Relaxed surfaces of CrNi7S32Ga16 (C2/m)

Miller indices refer to the conventional cell with roughly a = 12.6 Å, b = 14.5 Å, c = 12.0 Å, beta = 89.3°. A slab's termination, or an adsorbate's site, needn't be the most stable one. Unless it was free, the lattice is the bulk crystal's, which may come from another functional.

A (001) slab (2 Cr, 32 Ga, 14 Ni and 64 S atoms), relaxed in r2SCAN+rVV10:
112
Lattice="12.5515 0 0 0 14.4464 0 0 0 23.1943" pbc="T T F"
S 8.388 0 7.148
S 2.113 7.223 7.148
S 2.14 0 7.163
S 5.266 1.806 7.177
S 11.542 1.809 7.161
S 2.133 3.609 7.179
S 8.409 3.614 7.179
S 5.267 5.414 7.161
S 11.541 5.417 7.177
S 8.415 7.223 7.163
S 5.267 9.032 7.161
S 11.541 9.029 7.177
S 2.133 10.837 7.179
S 8.409 10.832 7.179
S 5.266 12.64 7.177
S 11.542 12.637 7.161
Ga 4.225 0 8.211
Ga 10.48 0 8.168
Ga 1.078 1.796 8.184
Ga 7.358 1.805 8.2
Ga 4.224 3.61 8.213
Ga 10.5 3.613 8.213
Ga 1.082 5.418 8.2
Ga 7.354 5.427 8.184
Ga 4.205 7.223 8.168
Ga 10.501 7.223 8.211
Ga 1.082 9.028 8.2
Ga 7.354 9.019 8.184
Ga 4.224 10.836 8.213
Ga 10.5 10.833 8.213
Ga 7.358 12.641 8.2
Ga 1.078 12.65 8.184
S 4.241 0 10.408
S 10.468 0 10.368
S 1.127 1.815 10.389
S 7.363 1.807 10.396
S 4.24 3.629 10.409
S 10.515 3.594 10.409
S 1.088 5.416 10.396
S 7.403 5.408 10.389
S 4.192 7.223 10.368
S 10.517 7.223 10.408
S 1.088 9.03 10.396
S 7.403 9.038 10.389
S 4.24 10.817 10.409
S 10.515 10.852 10.409
S 1.127 12.631 10.389
S 7.363 12.639 10.396
Cr 0.058 0 11.597
Ni 6.333 0 11.597
Ni 3.24 1.8 11.605
Ni 9.426 1.8 11.589
Ni 0.058 3.63 11.597
Ni 6.333 3.594 11.597
Ni 3.151 5.423 11.589
Ni 9.516 5.423 11.605
Ni 0.058 7.223 11.597
Cr 6.333 7.223 11.597
Ni 3.151 9.024 11.589
Ni 9.516 9.024 11.605
Ni 0.058 10.817 11.597
Ni 6.333 10.853 11.597
Ni 3.24 12.646 11.605
Ni 9.426 12.646 11.589
S 2.198 0 12.826
S 8.426 0 12.786
S 5.303 1.807 12.798
S 11.54 1.815 12.806
S 2.151 3.594 12.786
S 8.427 3.629 12.786
S 5.264 5.408 12.806
S 11.579 5.416 12.798
S 2.15 7.223 12.786
S 8.474 7.223 12.826
S 5.264 9.038 12.806
S 11.579 9.03 12.798
S 8.427 10.817 12.786
S 2.151 10.852 12.786
S 5.303 12.639 12.798
S 11.54 12.631 12.806
Ga 2.186 0 15.027
Ga 8.442 0 14.983
Ga 5.309 1.805 14.995
Ga 11.588 1.796 15.01
Ga 2.167 3.613 14.981
Ga 8.443 3.61 14.981
Ga 5.313 5.427 15.01
Ga 11.585 5.418 14.995
Ga 2.166 7.223 14.983
Ga 8.462 7.223 15.027
Ga 5.313 9.019 15.01
Ga 11.585 9.028 14.995
Ga 2.167 10.833 14.981
Ga 8.443 10.836 14.981
Ga 5.309 12.641 14.995
Ga 11.588 12.65 15.01
S 4.278 0 16.046
S 10.527 0 16.032
S 1.124 1.809 16.033
S 7.401 1.806 16.017
S 4.258 3.614 16.015
S 10.534 3.609 16.015
S 1.125 5.417 16.017
S 7.4 5.414 16.033
S 4.251 7.223 16.032
S 10.554 7.223 16.046
S 1.125 9.029 16.017
S 7.4 9.032 16.033
S 4.258 10.832 16.015
S 10.534 10.837 16.015
S 1.124 12.637 16.033
S 7.401 12.64 16.017
